Relaxed surfaces of TmIn2 (Cmmm)

Miller indices refer to the conventional cell with roughly a = 14.4 Å, b = 4.5 Å, c = 4.6 Å. A slab's termination, or an adsorbate's site, needn't be the most stable one. Unless it was free, the lattice is the bulk crystal's, which may come from another functional.

A (311) slab with H added as an adsorbate (1 H, 12 In and 6 Tm atoms), relaxed in RPBE with the first 12 atoms held:
19
Lattice="6.6028 0 0 -1.6836 8.7116 0 0 0 20.9163" pbc="T T F"
In 5.19 4.821 6.249
In 0.091 1.993 6.287
In 1.664 5.023 6.279
Tm 3.312 2.201 6.628
Tm -0.129 7.79 6.598
In 3.186 8.139 6.562
Tm 3.425 5.884 8.856
In 3.282 0.135 9.194
In 1.684 3.082 9.208
In 4.985 3.082 9.208
In 0.085 6.029 9.222
Tm 6.545 0.28 9.56
In 4.998 6.765 11.801
Tm 0.168 4.016 11.866
In 3.478 4.095 11.906
Tm 1.751 7.064 11.865
In 1.789 1.185 12.097
In 4.889 1.263 12.252
H 1.016 5.508 13.052

A (311) slab with H added as an adsorbate (1 H, 12 In and 6 Tm atoms), relaxed in RPBE with the first 12 atoms held:
19
Lattice="6.6028 0 0 -1.6836 8.7116 0 0 0 20.9163" pbc="T T F"
In 5.19 4.821 6.249
In 0.091 1.993 6.287
In 1.664 5.023 6.279
Tm 3.312 2.201 6.628
Tm -0.129 7.79 6.598
In 3.186 8.139 6.562
Tm 3.425 5.884 8.856
In 3.282 0.135 9.194
In 1.684 3.082 9.208
In 4.985 3.082 9.208
In 0.085 6.029 9.222
Tm 6.545 0.28 9.56
H 3.778 7.278 10.402
Tm 0.191 4.098 11.781
Tm 2.109 7.199 11.788
In 1.88 1.231 12.077
In 3.445 4.224 12.082
In 5.005 1.47 12.261
In -1.13 6.935 12.328

A (311) slab with H added as an adsorbate (1 H, 12 In and 6 Tm atoms), relaxed in RPBE with the first 12 atoms held:
19
Lattice="6.6028 0 0 -1.6836 8.7116 0 0 0 20.9163" pbc="T T F"
In 5.19 4.821 6.249
In 0.091 1.993 6.287
In 1.664 5.023 6.279
Tm 3.312 2.201 6.628
Tm -0.129 7.79 6.598
In 3.186 8.139 6.562
Tm 3.425 5.884 8.856
In 3.282 0.135 9.194
In 1.684 3.082 9.208
In 4.985 3.082 9.208
In 0.085 6.029 9.222
Tm 6.545 0.28 9.56
Tm 0.034 3.978 11.802
In 5.139 6.746 11.864
Tm 1.84 7.129 11.884
In 1.633 1.211 12.074
In 4.866 1.432 12.201
In 3.238 4.179 12.176
H 2.708 8.554 13.235

A (311) slab with N added as an adsorbate (12 In, 1 N and 6 Tm atoms), relaxed in RPBE with the first 12 atoms held:
19
Lattice="6.6028 0 0 -1.6836 8.7116 0 0 0 20.9163" pbc="T T F"
In 5.19 4.821 6.249
In 0.091 1.993 6.287
In 1.664 5.023 6.279
Tm 3.312 2.201 6.628
Tm -0.129 7.79 6.598
In 3.186 8.139 6.562
Tm 3.425 5.884 8.856
In 3.282 0.135 9.194
In 1.684 3.082 9.208
In 4.985 3.082 9.208
In 0.085 6.029 9.222
Tm 6.545 0.28 9.56
In 5.021 6.694 11.709
Tm 0.137 3.897 11.947
Tm 1.757 6.913 11.977
In 1.654 0.956 12.208
In 4.751 1.192 12.207
In 3.538 4.086 12.402
N 1.638 5.015 12.847

A (311) slab with N added as an adsorbate (12 In, 1 N and 6 Tm atoms), relaxed in RPBE with the first 12 atoms held:
19
Lattice="6.6028 0 0 -1.6836 8.7116 0 0 0 20.9163" pbc="T T F"
In 5.19 4.821 6.249
In 0.091 1.993 6.287
In 1.664 5.023 6.279
Tm 3.312 2.201 6.628
Tm -0.129 7.79 6.598
In 3.186 8.139 6.562
Tm 3.425 5.884 8.856
In 3.282 0.135 9.194
In 1.684 3.082 9.208
In 4.985 3.082 9.208
In 0.085 6.029 9.222
Tm 6.545 0.28 9.56
In 3.31 4.097 11.846
Tm 0.025 4.041 11.944
In 4.926 6.864 11.966
Tm 1.651 7.095 11.994
In 1.728 1.239 12.115
In 4.802 1.292 12.26
N 0.127 5.937 12.8

A (311) slab with N added as an adsorbate (12 In, 1 N and 6 Tm atoms), relaxed in RPBE with the first 12 atoms held:
19
Lattice="6.6028 0 0 -1.6836 8.7116 0 0 0 20.9163" pbc="T T F"
In 5.19 4.821 6.249
In 0.091 1.993 6.287
In 1.664 5.023 6.279
Tm 3.312 2.201 6.628
Tm -0.129 7.79 6.598
In 3.186 8.139 6.562
Tm 3.425 5.884 8.856
In 3.282 0.135 9.194
In 1.684 3.082 9.208
In 4.985 3.082 9.208
In 0.085 6.029 9.222
Tm 6.545 0.28 9.56
N 3.39 7.549 10.231
Tm 0.177 4.034 11.788
Tm 2.162 7.241 11.921
In 1.912 1.235 12.069
In 3.437 4.207 12.112
In -1.152 6.947 12.358
In 5.01 1.519 12.666

A (311) slab (12 In and 6 Tm atoms), relaxed in RPBE with the first 12 atoms held:
18
Lattice="6.6028 0 0 -1.6836 8.7116 0 0 0 20.9163" pbc="T T F"
In 5.19 4.821 6.249
In 0.091 1.993 6.287
In 1.664 5.023 6.279
Tm 3.312 2.201 6.628
Tm -0.129 7.79 6.598
In 3.186 8.139 6.562
Tm 3.425 5.884 8.856
In 3.282 0.135 9.194
In 1.684 3.082 9.208
In 4.985 3.082 9.208
In 0.085 6.029 9.222
Tm 6.545 0.28 9.56
Tm 0.052 3.952 11.795
In 5.098 6.727 11.849
Tm 1.817 7.078 11.811
In 1.704 1.116 12.115
In 3.279 4.155 12.119
In 4.777 1.338 12.182
